Relaxed crystal structures

NbS2 (R3m), relaxed in rev-vdW-DF2:
{"group": "R3m", "cell": {"a": 3.325, "c": 18.124}, "sites": [["Nb", "3a", 0, 0, 0], ["S", "3a", 0, 0, 0.247], ["S", "3a", 0, 0, 0.4202]]}

AlS2 (R3m), relaxed in rev-vdW-DF2:
{"group": "R3m", "cell": {"a": 3.463, "c": 15.709}, "sites": [["Al", "3a", 0, 0, 0], ["S", "3a", 0, 0, 0.2455], ["S", "3a", 0, 0, 0.4217]]}

SiS2 (R3m), relaxed in rev-vdW-DF2:
{"group": "R3m", "cell": {"a": 3.244, "c": 17.612}, "sites": [["Si", "3a", 0, 0, 0], ["S", "3a", 0, 0, 0.2504], ["S", "3a", 0, 0, 0.4164]]}

InS2 (R3m), relaxed in rev-vdW-DF2:
{"group": "R3m", "cell": {"a": 3.76, "c": 15.885}, "sites": [["In", "3a", 0, 0, 0], ["S", "3a", 0, 0, 0.2385], ["S", "3a", 0, 0, 0.4298]]}

CuS2 (R3m), relaxed in rev-vdW-DF2:
{"group": "R3m", "cell": {"a": 3.727, "c": 14.915}, "sites": [["Cu", "3a", 0, 0, 0], ["S", "3a", 0, 0, 0.1532], ["S", "3a", 0, 0, 0.2901]]}

ScS2 (R3m), relaxed in rev-vdW-DF2:
{"group": "R3m", "cell": {"a": 3.745, "c": 16.213}, "sites": [["Sc", "3a", 0, 0, 0], ["S", "3a", 0, 0, 0.2473], ["S", "3a", 0, 0, 0.4169]]}

GaS2 (R3m), relaxed in rev-vdW-DF2:
{"group": "R3m", "cell": {"a": 3.485, "c": 20.617}, "sites": [["Ga", "3a", 0, 0, 0], ["S", "3a", 0, 0, 0.1076], ["S", "3a", 0, 0, 0.2785]]}
